Relaxed structures from a DFT study of interstitial Ni at the C core of the basal 90° Shockley partial in SiC (P63mc)

They can include metastable forms and reference structures, such as a clean host or a free molecule. Learned potentials proposed many of the starting structures, and made any amorphous part.

The defect in the dipole's cell (C448NiSi448, charge +1, net moment 1 μB), relaxed in r2SCAN:
897
Lattice="19.5527 -20.1928 -1.5565 17.7566 20.1928 1.5522 0 0 12.3107" pbc="T T T"
C 17.574 -17.967 -0.022
Si 19.361 -17.341 -0.021
C 19.451 -15.448 -0.018
Si 15.937 -14.798 -0.015
Si 21.236 -14.819 -0.02
C 15.971 -12.908 -0.012
C 21.283 -12.918 -0.017
Si 14.207 -12.281 -0.01
Si 19.511 -12.287 -0.015
Si 24.848 -12.301 -0.02
C 14.21 -10.408 -0.009
C 19.524 -10.396 -0.011
C 24.867 -10.394 -0.014
Si 12.436 -9.801 -0.009
Si 17.747 -9.77 -0.008
Si 23.086 -9.752 -0.012
Si 28.435 -9.762 -0.013
C 12.424 -7.928 -0.013
C 17.73 -7.877 -0.005
C 23.081 -7.843 -0.007
C 28.446 -7.833 -0.007
Si 8.888 -7.343 -0.017
Si 14.186 -7.299 -0.007
Si 19.499 -7.243 -0.005
Si 24.864 -7.196 -0.006
Si 30.239 -7.208 -0.016
C 8.896 -5.477 -0.029
C 14.151 -5.42 -0.005
C 19.448 -5.353 -0.001
C 24.836 -5.285 0
C 30.266 -5.292 -0.021
Si 10.666 -4.912 -0.014
Si 5.42 -4.79 -0.015
Si 15.897 -4.76 0
Si 21.213 -4.706 -0.004
Si 32.086 -4.692 -0.013
Si 26.625 -4.618 0.033
C 10.676 -3.065 -0.013
C 5.507 -2.895 -0.015
C 15.801 -2.869 0.005
C 21.098 -2.811 -0.005
C 32.167 -2.787 -0.02
Si 8.961 -2.452 -0.02
Si 14.027 -2.274 0.01
Si 3.782 -2.229 -0.011
Si 19.281 -2.2 0.003
Si 24.65 -2.115 0.016
Si 30.378 -2.11 -0.03
C 13.791 -0.393 0.04
C 3.959 -0.331 -0.011
C 19.065 -0.315 0.008
C 36.005 -0.305 -0.016
Si 17.252 0.306 0.025
C 26.57 -2.684 0.093
C 9.338 -0.563 0.116
Si 11.98 0.135 0.076
Si 27.172 0.538 0.373
Si 8.316 0.264 1.438
Si 25.083 0.537 1.408
C 20.222 -17.977 1.521
Si 22.024 -17.354 1.523
C 22.112 -15.46 1.52
C 16.804 -15.434 1.522
Si 18.58 -14.808 1.52
Si 23.908 -14.838 1.518
C 13.326 -12.886 1.529
C 18.623 -12.913 1.523
C 23.95 -12.93 1.521
Si 16.857 -12.285 1.525
Si 22.175 -12.289 1.523
C 11.552 -10.414 1.532
C 16.864 -10.402 1.529
C 22.193 -10.391 1.527
C 27.541 -10.408 1.525
Si 9.776 -9.81 1.531
Si 15.09 -9.785 1.531
Si 20.411 -9.761 1.529
Si 25.762 -9.75 1.526
C 9.773 -7.942 1.523
C 15.073 -7.902 1.533
C 20.398 -7.862 1.533
C 25.767 -7.83 1.531
Si 11.545 -7.346 1.532
Si 16.835 -7.264 1.535
Si 22.174 -7.224 1.532
Si 27.554 -7.187 1.536
C 11.535 -5.485 1.533
C 6.272 -5.436 1.523
C 16.787 -5.378 1.54
C 22.127 -5.33 1.536
C 27.563 -5.269 1.548
Si 8.041 -4.863 1.515
Si 13.278 -4.825 1.54
Si 18.541 -4.73 1.538
Si 23.901 -4.675 1.537
Si 29.39 -4.657 1.533
C 8.09 -2.989 1.504
C 2.898 -2.857 1.532
C 18.426 -2.837 1.542
C 23.784 -2.781 1.539
C 29.459 -2.761 1.532
Si 11.481 -2.431 1.539
Si 6.391 -2.279 1.517
Si 21.949 -2.174 1.538
Si 33.119 -2.176 1.523
C 6.552 -0.378 1.512
C 1.335 -0.313 1.536
C 21.7 -0.292 1.536
C 33.359 -0.283 1.495
Si 3.132 0.312 1.539
Si 19.902 0.328 1.548
Si 35.157 0.335 1.516
Si 29.926 0.392 1.523
C 8.743 2.113 1.47
C 3.333 2.202 1.532
C 19.727 2.22 1.549
Si 10.658 2.652 1.544
Si 5.146 2.819 1.526
Si 21.471 2.866 1.545
Si 31.855 2.891 1.54
C 10.64 4.592 1.542
C 5.233 4.712 1.528
C 16.059 4.701 1.55
C 31.919 4.777 1.541
Si 7.038 5.323 1.516
Si 12.438 5.276 1.548
Si 17.833 5.351 1.549
Si 28.425 5.456 1.549
C 7.072 7.237 1.531
C 12.429 7.198 1.546
C 17.795 7.247 1.548
C 28.426 7.322 1.546
Si 10.649 7.845 1.543
Si 16.009 7.862 1.548
Si 21.343 7.891 1.549
C 10.658 9.764 1.544
C 16.008 9.758 1.547
C 21.333 9.772 1.546
C 26.646 9.78 1.546
Si 14.23 10.395 1.546
Si 19.562 10.399 1.546
Si 24.871 10.39 1.546
C 14.256 12.303 1.547
C 19.58 12.292 1.544
C 24.873 12.263 1.542
Si 16.044 12.927 1.546
Si 21.355 12.908 1.543
C 16.102 14.822 1.546
C 21.402 14.795 1.542
Si 17.897 15.451 1.545
C 18.009 17.348 1.545
Si 16.257 17.993 1.544
C 13.232 -2.936 1.55
Si 16.628 -2.225 1.552
Si 27.666 -2.094 1.608
Ni 10.562 -0.457 1.639
C 16.392 -0.34 1.57
Si 14.564 0.266 1.602
C 14.37 2.156 1.565
C 30.081 2.286 1.557
C 24.911 2.388 1.555
Si 16.148 2.811 1.556
Si 26.662 2.992 1.604
C 21.395 4.751 1.55
C 26.664 4.848 1.576
Si 23.147 5.407 1.555
C 23.119 7.287 1.552
Si 26.651 7.916 1.553
C 28.157 -0.24 1.738
C 9.084 -0.521 2.899
Si 8.963 -2.367 3.027
Si 24.691 -2.118 3.047
C 30.82 -0.251 3.013
C 24.416 -0.236 3.004
Si 32.562 0.358 3.047
Si 7.867 2.782 3.036
C 17.569 -17.965 3.058
Si 19.357 -17.339 3.058
C 19.447 -15.446 3.059
Si 15.947 -14.785 3.063
Si 21.233 -14.817 3.058
C 15.978 -12.901 3.066
C 21.28 -12.916 3.061
Si 14.21 -12.284 3.069
Si 19.509 -12.287 3.063
Si 24.849 -12.299 3.059
C 14.212 -10.411 3.071
C 19.523 -10.396 3.068
C 24.867 -10.392 3.065
Si 12.438 -9.806 3.071
Si 17.746 -9.771 3.07
Si 23.086 -9.751 3.066
Si 28.435 -9.759 3.067
C 12.429 -7.938 3.07
C 17.728 -7.878 3.074
C 23.082 -7.842 3.07
C 28.446 -7.831 3.076
Si 8.893 -7.348 3.062
Si 14.187 -7.301 3.074
Si 19.497 -7.244 3.073
Si 24.864 -7.197 3.07
Si 30.239 -7.208 3.076
C 8.904 -5.486 3.051
C 14.153 -5.425 3.08
C 19.446 -5.354 3.077
C 24.839 -5.288 3.072
C 30.268 -5.291 3.084
Si 10.665 -4.893 3.078
Si 5.427 -4.787 3.064
Si 15.894 -4.758 3.082
Si 21.21 -4.708 3.075
Si 32.093 -4.7 3.073
Si 26.629 -4.62 3.077
C 10.679 -3.029 3.1
C 5.523 -2.89 3.061
C 15.793 -2.864 3.091
C 21.091 -2.816 3.076
C 32.186 -2.805 3.075
C 26.578 -2.688 3.08
Si 14.008 -2.27 3.11
Si 3.796 -2.228 3.07
Si 19.277 -2.201 3.081
Si 30.416 -2.114 3.068
C 3.987 -0.331 3.079
C 19.053 -0.317 3.079
C 35.997 -0.303 3.066
Si 0.495 0.324 3.079
Si 5.785 0.282 3.09
Si 17.255 0.305 3.093
Si 22.561 0.361 3.054
C 11.624 2.073 3.11
C 6.031 2.169 3.064
C 17.069 2.198 3.089
C 22.356 2.248 3.086
C 32.707 2.253 3.072
C 27.525 2.376 3.15
Si 13.433 2.755 3.099
Si 18.826 2.842 3.085
Si 24.072 2.932 3.105
Si 34.48 2.869 3.069
Si 29.275 2.997 3.092
C 7.928 4.675 3.055
C 13.359 4.656 3.088
C 18.738 4.729 3.086
C 24.03 4.804 3.105
C 29.299 4.85 3.083
Si 9.743 5.271 3.078
Si 15.146 5.322 3.088
Si 20.5 5.375 3.087
Si 25.782 5.446 3.11
Si 31.069 5.433 3.08
C 9.754 7.2 3.08
C 15.115 7.227 3.086
C 20.463 7.265 3.086
C 25.77 7.314 3.095
Si 13.327 7.847 3.084
Si 7.975 7.867 3.075
Si 18.683 7.878 3.085
Si 23.995 7.907 3.09
Si 29.311 7.914 3.085
C 13.331 9.756 3.084
C 18.675 9.767 3.084
C 23.987 9.777 3.084
Si 11.554 10.414 3.083
Si 16.901 10.397 3.084
Si 22.216 10.398 3.084
C 11.572 12.338 3.086
C 16.925 12.296 3.084
C 22.226 12.282 3.082
Si 13.37 12.947 3.084
Si 18.706 12.921 3.083
Si 23.998 12.88 3.08
C 13.417 14.848 3.084
C 18.763 14.813 3.083
Si 20.547 15.438 3.082
Si 15.226 15.465 3.084
C 15.332 17.364 3.082
Si 18.913 17.983 3.085
C 13.691 -0.394 3.159
Si 11.779 0.159 3.324
Si 27.876 0.564 3.443
Si 8.476 0.233 4.438
Si 29.969 0.538 4.47
C 8.786 2.111 4.543
C 20.22 -17.976 4.594
Si 22.021 -17.35 4.595
C 22.109 -15.457 4.595
C 16.8 -15.436 4.6
Si 18.577 -14.808 4.599
Si 23.905 -14.835 4.592
C 13.324 -12.894 4.608
C 18.622 -12.913 4.602
C 23.948 -12.928 4.596
Si 16.857 -12.285 4.606
Si 22.174 -12.288 4.599
C 11.554 -10.416 4.61
C 16.864 -10.402 4.609
C 22.192 -10.39 4.604
C 27.541 -10.405 4.603
Si 9.778 -9.815 4.608
Si 15.09 -9.784 4.611
Si 20.412 -9.76 4.607
Si 25.762 -9.747 4.604
C 9.776 -7.952 4.599
C 15.073 -7.901 4.614
C 20.399 -7.86 4.61
C 25.766 -7.827 4.61
Si 11.545 -7.35 4.609
Si 16.835 -7.264 4.614
Si 22.176 -7.221 4.61
Si 27.549 -7.177 4.615
C 11.537 -5.492 4.614
C 6.276 -5.444 4.597
C 16.787 -5.378 4.619
C 22.134 -5.324 4.612
C 27.541 -5.244 4.627
Si 8.047 -4.864 4.587
Si 13.275 -4.822 4.625
Si 18.541 -4.73 4.617
Si 23.912 -4.667 4.61
Si 29.345 -4.606 4.609
C 8.108 -2.998 4.553
C 2.9 -2.856 4.607
C 13.223 -2.941 4.644
C 18.428 -2.837 4.621
C 23.818 -2.765 4.602
C 29.342 -2.633 4.604
Si 6.422 -2.277 4.595
Si 16.633 -2.224 4.628
Si 21.961 -2.172 4.607
Si 33.13 -2.177 4.604
C 6.667 -0.377 4.613
C 1.361 -0.313 4.621
C 16.417 -0.339 4.631
C 21.702 -0.292 4.583
C 33.359 -0.284 4.601
Si 3.177 0.308 4.636
Si 19.903 0.328 4.606
Si 35.155 0.336 4.608
Si 25.122 0.388 4.603
C 3.351 2.199 4.621
C 14.392 2.166 4.63
C 19.722 2.22 4.622
C 24.958 2.286 4.636
C 30.139 2.389 4.62
Si 10.674 2.687 4.627
Si 5.174 2.803 4.623
Si 16.16 2.819 4.627
Si 21.464 2.867 4.622
Si 31.888 2.934 4.614
C 10.65 4.617 4.623
C 5.242 4.704 4.615
C 16.067 4.707 4.625
C 21.393 4.753 4.625
C 31.939 4.806 4.617
Si 7.046 5.322 4.607
Si 12.448 5.29 4.626
Si 17.838 5.355 4.624
Si 23.14 5.419 4.631
Si 28.425 5.445 4.633
C 7.074 7.238 4.614
C 12.433 7.208 4.625
C 17.798 7.25 4.624
C 23.115 7.295 4.628
C 28.426 7.314 4.626
Si 10.652 7.852 4.619
Si 16.012 7.866 4.623
Si 21.341 7.894 4.625
Si 26.652 7.913 4.631
C 10.659 9.769 4.621
C 16.009 9.761 4.622
C 21.332 9.773 4.623
C 26.647 9.776 4.623
Si 14.231 10.399 4.622
Si 19.561 10.401 4.623
Si 24.872 10.387 4.623
C 14.255 12.307 4.623
C 19.581 12.294 4.622
C 24.875 12.261 4.617
Si 16.045 12.928 4.622
Si 21.356 12.91 4.621
C 16.102 14.823 4.622
C 21.406 14.798 4.619
Si 17.897 15.452 4.622
C 18.008 17.351 4.623
Si 16.254 17.994 4.622
Si 11.464 -2.405 4.681
Si 27.385 -2.064 4.675
Si 14.606 0.276 4.652
Si 26.668 2.973 4.678
C 26.661 4.834 4.652
C 26.897 -0.233 4.801
C 11.069 -0.585 4.966
C 9.551 -0.558 5.666
Si 9.005 -2.388 6.043
C 17.57 -17.966 6.131
Si 19.356 -17.339 6.131
C 19.447 -15.447 6.136
Si 15.936 -14.799 6.14
Si 21.232 -14.815 6.133
C 15.971 -12.909 6.143
C 21.28 -12.915 6.138
Si 14.208 -12.282 6.146
Si 19.51 -12.286 6.141
Si 24.848 -12.298 6.135
C 14.211 -10.41 6.148
C 19.524 -10.395 6.145
C 24.867 -10.391 6.142
Si 17.747 -9.769 6.147
Si 23.085 -9.75 6.144
Si 28.436 -9.757 6.143
C 23.081 -7.842 6.148
C 28.447 -7.83 6.149
Si 8.891 -7.36 6.135
Si 24.864 -7.195 6.149
Si 30.239 -7.207 6.14
C 8.904 -5.511 6.119
C 30.266 -5.291 6.135
Si 5.42 -4.803 6.131
Si 32.086 -4.692 6.142
C 5.509 -2.915 6.116
C 21.1 -2.811 6.149
C 32.166 -2.787 6.135
Si 3.802 -2.232 6.145
Si 30.378 -2.11 6.125
C 24.238 -0.261 6.108
C 36.01 -0.304 6.138
C 30.641 -0.218 6.077
Si 0.494 0.325 6.148
Si 22.495 0.352 6.134
Si 32.493 0.369 6.119
Si 7.946 2.746 6.114
Si 34.474 2.866 6.15
C 7.949 4.661 6.14
Si 12.436 -9.804 6.151
C 12.426 -7.933 6.153
C 17.73 -7.877 6.151
Si 14.185 -7.297 6.156
Si 19.499 -7.243 6.15
C 14.152 -5.42 6.164
C 19.449 -5.353 6.153
C 24.836 -5.284 6.155
Si 10.662 -4.912 6.16
Si 15.896 -4.758 6.161
Si 21.213 -4.706 6.151
Si 26.625 -4.618 6.188
C 10.675 -3.085 6.185
C 15.803 -2.866 6.171
C 26.57 -2.684 6.248
Si 14.026 -2.265 6.181
Si 19.284 -2.2 6.156
Si 24.65 -2.115 6.171
C 13.825 -0.375 6.206
C 4.065 -0.337 6.184
C 19.072 -0.314 6.156
Si 5.937 0.252 6.212
Si 17.265 0.309 6.168
C 11.696 2.112 6.163
C 6.091 2.151 6.166
C 17.071 2.201 6.168
C 22.346 2.247 6.157
C 32.694 2.254 6.15
C 27.513 2.355 6.229
Si 13.472 2.792 6.165
Si 18.829 2.841 6.164
Si 24.066 2.936 6.158
Si 29.267 2.945 6.175
C 13.382 4.683 6.164
C 18.74 4.729 6.164
C 24.027 4.805 6.163
C 29.292 4.818 6.169
Si 9.755 5.29 6.156
Si 15.161 5.336 6.163
Si 20.501 5.375 6.165
Si 25.782 5.443 6.184
Si 31.062 5.421 6.159
C 9.757 7.213 6.159
C 15.124 7.237 6.163
C 20.464 7.265 6.164
C 25.77 7.312 6.172
Si 7.976 7.873 6.153
Si 13.335 7.857 6.16
Si 18.684 7.879 6.163
Si 23.995 7.906 6.167
Si 29.312 7.914 6.163
C 13.335 9.761 6.161
C 18.675 9.767 6.162
C 23.987 9.774 6.162
Si 11.558 10.412 6.161
Si 16.901 10.398 6.162
Si 22.215 10.396 6.161
C 11.578 12.329 6.164
C 16.924 12.297 6.161
C 22.226 12.279 6.159
Si 13.373 12.945 6.164
Si 18.706 12.921 6.161
Si 24 12.876 6.156
C 13.423 14.844 6.166
C 18.763 14.812 6.159
Si 20.547 15.438 6.158
Si 15.23 15.464 6.162
C 15.339 17.362 6.162
Si 18.917 17.983 6.162
Si 12.04 0.219 6.281
Si 27.171 0.538 6.528
Si 9.46 0.224 7.4
Si 8.038 -4.881 7.635
C 8.077 -3.033 7.561
C 33.356 -0.283 7.648
Si 25.081 0.537 7.563
C 8.979 2.114 7.589
C 20.216 -17.977 7.668
Si 22.016 -17.351 7.664
C 22.108 -15.457 7.669
C 16.803 -15.435 7.677
Si 18.579 -14.808 7.675
Si 23.904 -14.834 7.662
C 13.326 -12.887 7.685
C 18.623 -12.913 7.679
C 23.948 -12.928 7.671
Si 16.857 -12.285 7.681
Si 22.174 -12.288 7.676
C 11.552 -10.416 7.69
C 16.865 -10.402 7.685
C 22.192 -10.39 7.682
C 27.542 -10.405 7.68
Si 9.777 -9.81 7.689
Si 15.091 -9.785 7.688
Si 20.411 -9.761 7.684
Si 25.762 -9.749 7.681
C 9.772 -7.943 7.683
C 15.076 -7.902 7.691
C 20.398 -7.862 7.688
C 25.767 -7.829 7.687
Si 11.543 -7.34 7.695
Si 16.837 -7.264 7.691
Si 22.174 -7.224 7.688
Si 27.554 -7.186 7.692
C 11.529 -5.479 7.704
C 6.264 -5.449 7.674
C 16.79 -5.378 7.696
C 22.128 -5.33 7.691
C 27.563 -5.268 7.704
Si 13.262 -4.801 7.698
Si 18.545 -4.73 7.694
Si 23.901 -4.674 7.692
Si 29.39 -4.657 7.688
C 2.9 -2.865 7.68
C 13.194 -2.908 7.714
C 18.435 -2.837 7.697
C 23.785 -2.78 7.695
C 29.459 -2.761 7.688
Si 6.374 -2.358 7.665
Si 11.429 -2.321 7.7
Si 16.642 -2.222 7.706
Si 21.951 -2.174 7.693
Si 33.119 -2.176 7.677
C 1.343 -0.315 7.683
C 16.435 -0.336 7.717
C 21.7 -0.292 7.691
Si 3.147 0.309 7.684
Si 14.637 0.285 7.738
Si 19.904 0.328 7.702
Si 35.153 0.335 7.666
Si 29.926 0.392 7.678
C 3.342 2.201 7.685
C 14.395 2.176 7.715
C 19.725 2.221 7.704
C 30.081 2.286 7.713
C 24.91 2.388 7.71
Si 5.167 2.809 7.675
Si 10.765 2.77 7.684
Si 16.165 2.824 7.709
Si 21.47 2.867 7.701
Si 31.855 2.891 7.696
C 5.239 4.708 7.682
C 10.69 4.666 7.697
C 16.07 4.712 7.705
C 21.395 4.752 7.705
C 26.664 4.847 7.732
C 31.919 4.777 7.697
Si 7.045 5.324 7.668
Si 12.473 5.319 7.702
Si 17.841 5.357 7.703
Si 23.147 5.406 7.711
Si 28.425 5.456 7.705
C 7.073 7.239 7.687
C 12.444 7.225 7.701
C 17.8 7.252 7.703
C 23.119 7.287 7.707
C 28.426 7.32 7.702
Si 10.655 7.855 7.699
Si 16.015 7.869 7.702
Si 21.343 7.89 7.703
Si 26.652 7.914 7.709
C 10.66 9.771 7.701
C 16.009 9.763 7.702
C 21.332 9.77 7.7
C 26.646 9.777 7.703
Si 14.232 10.399 7.702
Si 19.561 10.398 7.701
Si 24.87 10.386 7.7
C 14.256 12.305 7.703
C 19.579 12.29 7.699
C 24.872 12.256 7.695
Si 16.045 12.927 7.701
Si 21.354 12.904 7.697
C 16.103 14.822 7.701
C 21.401 14.789 7.694
Si 17.898 15.45 7.699
C 18.011 17.347 7.699
Si 16.259 17.993 7.699
Si 27.666 -2.094 7.764
C 6.729 -0.516 7.837
C 11.203 -0.429 7.787
Si 26.661 2.991 7.76
C 28.157 -0.24 7.893
C 8.217 -0.508 8.536
Si 8.814 -2.339 9.09
Si 7.93 2.746 9.121
C 17.569 -17.966 9.212
Si 19.356 -17.34 9.21
C 19.447 -15.448 9.213
Si 15.947 -14.785 9.218
Si 21.232 -14.817 9.21
C 15.978 -12.901 9.221
C 21.28 -12.916 9.215
Si 14.21 -12.284 9.225
Si 19.51 -12.287 9.219
Si 24.849 -12.301 9.21
C 14.211 -10.411 9.227
C 19.524 -10.396 9.223
C 24.868 -10.393 9.219
Si 12.438 -9.805 9.227
Si 17.747 -9.771 9.225
Si 23.086 -9.752 9.221
Si 28.435 -9.76 9.223
C 12.43 -7.936 9.226
C 17.73 -7.879 9.229
C 23.082 -7.843 9.226
C 28.446 -7.832 9.231
Si 8.888 -7.338 9.217
Si 14.187 -7.296 9.227
Si 19.499 -7.244 9.228
Si 24.864 -7.197 9.226
Si 30.239 -7.208 9.233
C 8.886 -5.47 9.202
C 14.153 -5.415 9.23
C 19.448 -5.355 9.232
C 24.839 -5.288 9.228
C 30.268 -5.292 9.24
Si 5.417 -4.809 9.221
Si 10.63 -4.845 9.212
Si 15.896 -4.756 9.234
Si 21.212 -4.708 9.23
Si 32.093 -4.7 9.228
Si 26.628 -4.62 9.233
C 5.509 -2.928 9.224
C 10.582 -2.945 9.216
C 15.799 -2.862 9.242
C 21.094 -2.816 9.232
C 32.186 -2.805 9.23
C 26.578 -2.688 9.236
Si 14.022 -2.254 9.243
Si 3.787 -2.245 9.221
Si 19.283 -2.201 9.237
Si 24.69 -2.118 9.203
Si 30.416 -2.114 9.224
C 3.956 -0.344 9.231
C 19.061 -0.317 9.238
C 30.82 -0.251 9.168
C 35.99 -0.303 9.213
C 24.414 -0.236 9.16
Si 5.738 0.247 9.232
Si 0.482 0.324 9.22
Si 22.56 0.361 9.21
Si 32.562 0.358 9.202
C 6.056 2.141 9.196
C 17.072 2.202 9.25
C 22.354 2.248 9.242
C 32.707 2.252 9.227
Si 18.828 2.844 9.243
Si 34.479 2.869 9.224
Si 29.275 2.996 9.248
C 7.946 4.655 9.188
C 13.381 4.681 9.245
C 18.74 4.731 9.243
C 29.299 4.849 9.239
Si 9.757 5.281 9.228
Si 15.161 5.336 9.245
Si 20.501 5.376 9.244
Si 31.069 5.432 9.236
C 9.756 7.206 9.237
C 15.123 7.236 9.242
C 20.464 7.265 9.243
Si 7.976 7.871 9.228
Si 13.334 7.857 9.243
Si 18.684 7.879 9.242
Si 23.995 7.907 9.246
Si 29.311 7.913 9.242
C 13.333 9.762 9.243
C 18.675 9.766 9.241
C 23.987 9.775 9.241
Si 11.555 10.416 9.241
Si 16.901 10.397 9.241
Si 22.214 10.394 9.24
C 11.573 12.34 9.242
C 16.924 12.296 9.24
C 22.223 12.276 9.237
Si 13.371 12.947 9.24
Si 18.705 12.919 9.239
Si 23.995 12.872 9.233
C 13.417 14.848 9.239
C 18.762 14.81 9.237
Si 20.547 15.431 9.234
Si 15.226 15.464 9.239
C 15.331 17.363 9.235
Si 18.916 17.981 9.235
C 13.788 -0.369 9.281
Si 11.975 0.232 9.272
Si 17.268 0.309 9.253
C 11.684 2.118 9.251
C 27.525 2.376 9.305
Si 13.47 2.79 9.257
Si 24.071 2.931 9.261
C 24.029 4.804 9.26
Si 25.782 5.446 9.266
C 25.77 7.313 9.252
Si 27.876 0.563 9.599
Si 8.271 0.263 10.252
Si 29.97 0.538 10.626
C 20.219 -17.978 10.748
Si 22.018 -17.351 10.745
C 22.11 -15.458 10.747
Si 23.905 -14.836 10.741
C 23.95 -12.929 10.749
C 11.525 -5.468 10.744
Si 8.036 -4.842 10.738
C 8.089 -2.947 10.723
C 21.701 -0.292 10.742
C 8.767 2.089 10.676
Si 5.157 2.813 10.74
Si 7.044 5.315 10.739
C 16.802 -15.437 10.756
Si 18.58 -14.81 10.755
C 13.323 -12.892 10.763
C 18.623 -12.914 10.758
Si 16.858 -12.285 10.761
Si 22.175 -12.289 10.754
C 11.551 -10.413 10.765
C 16.865 -10.402 10.764
C 22.193 -10.391 10.76
C 27.541 -10.411 10.757
Si 9.776 -9.807 10.764
Si 15.091 -9.784 10.764
Si 20.412 -9.76 10.762
Si 25.762 -9.751 10.759
C 9.771 -7.937 10.756
C 15.075 -7.9 10.766
C 20.4 -7.86 10.766
C 25.766 -7.829 10.765
Si 11.541 -7.336 10.753
Si 16.837 -7.264 10.767
Si 22.177 -7.221 10.766
Si 27.549 -7.178 10.77
C 6.273 -5.437 10.76
C 16.789 -5.379 10.771
C 22.135 -5.325 10.768
C 27.54 -5.245 10.783
Si 13.27 -4.815 10.765
Si 18.543 -4.73 10.771
Si 23.912 -4.668 10.766
Si 29.344 -4.606 10.765
C 2.893 -2.863 10.761
C 13.206 -2.922 10.773
C 18.431 -2.837 10.775
C 23.818 -2.765 10.758
C 29.342 -2.633 10.76
Si 11.441 -2.409 10.759
Si 6.381 -2.278 10.76
Si 16.639 -2.223 10.781
Si 21.962 -2.172 10.764
Si 33.13 -2.177 10.759
Si 27.385 -2.064 10.831
C 11.178 -0.493 10.808
C 6.583 -0.382 10.782
C 1.324 -0.315 10.762
C 16.424 -0.337 10.794
C 33.359 -0.285 10.756
Si 3.115 0.311 10.764
Si 14.621 0.28 10.81
Si 19.902 0.328 10.767
Si 35.154 0.335 10.762
Si 25.122 0.388 10.759
C 3.335 2.2 10.755
C 14.392 2.168 10.799
C 19.721 2.22 10.781
C 24.957 2.286 10.792
C 30.139 2.389 10.776
Si 10.682 2.67 10.763
Si 16.162 2.82 10.791
Si 21.464 2.867 10.779
Si 31.889 2.934 10.77
Si 26.668 2.973 10.833
C 10.648 4.602 10.775
C 5.237 4.708 10.751
C 16.067 4.708 10.784
C 21.393 4.753 10.782
C 26.661 4.834 10.807
C 31.939 4.806 10.773
Si 12.448 5.285 10.78
Si 17.839 5.355 10.783
Si 23.14 5.419 10.787
Si 28.425 5.445 10.788
C 7.073 7.232 10.76
C 12.432 7.204 10.779
C 17.798 7.25 10.781
C 23.115 7.295 10.785
C 28.425 7.314 10.782
Si 10.65 7.849 10.777
Si 16.012 7.866 10.782
Si 21.34 7.894 10.782
Si 26.652 7.915 10.788
C 10.658 9.767 10.778
C 16.008 9.761 10.781
C 21.331 9.772 10.78
C 26.646 9.778 10.781
Si 14.231 10.398 10.781
Si 19.56 10.398 10.779
Si 24.871 10.389 10.779
C 14.255 12.306 10.78
C 19.578 12.29 10.778
C 24.873 12.264 10.774
Si 16.044 12.927 10.779
Si 21.352 12.903 10.776
C 16.101 14.822 10.777
C 21.398 14.786 10.774
Si 17.896 15.45 10.776
C 18.007 17.349 10.774
Si 16.253 17.993 10.774
C 26.896 -0.233 10.957
C 9.778 -0.362 11.118
C 30.642 -0.218 12.233
Si 7.859 2.756 12.238
C 24.238 -0.261 12.264
Si 0.486 0.324 12.305
Si 5.751 0.291 12.288
Si 22.496 0.352 12.291
Si 32.495 0.368 12.275
C 11.642 2.057 12.329
C 6.018 2.171 12.286
C 17.067 2.198 12.33
C 22.347 2.247 12.313
C 32.696 2.254 12.306
Si 13.443 2.761 12.331
Si 18.826 2.839 12.323
Si 24.066 2.936 12.314
Si 29.267 2.945 12.331
Si 34.476 2.865 12.306
C 7.928 4.659 12.276
C 13.361 4.658 12.322
C 18.739 4.727 12.322
C 24.027 4.805 12.319
C 29.292 4.819 12.325
Si 9.741 5.264 12.308
Si 15.148 5.323 12.322
Si 20.5 5.374 12.322
Si 25.782 5.444 12.34
Si 31.062 5.421 12.314
C 9.753 7.196 12.313
C 15.116 7.227 12.319
C 20.463 7.264 12.321
C 25.769 7.312 12.328
Si 13.327 7.845 12.319
Si 7.975 7.865 12.305
Si 18.682 7.878 12.321
Si 23.995 7.907 12.323
Si 29.31 7.916 12.318
C 13.333 9.753 12.318
C 18.675 9.766 12.319
C 23.987 9.777 12.319
Si 11.557 10.409 12.318
Si 16.9 10.396 12.319
Si 22.216 10.397 12.318
C 11.578 12.327 12.32
C 16.923 12.296 12.318
C 22.227 12.281 12.315
Si 13.373 12.944 12.32
Si 18.704 12.919 12.317
Si 24 12.88 12.314
C 13.423 14.844 12.321
C 18.76 14.811 12.315
Si 20.544 15.433 12.313
Si 15.229 15.463 12.318
C 15.339 17.362 12.317
Si 18.908 17.981 12.314
C 27.514 2.355 12.384
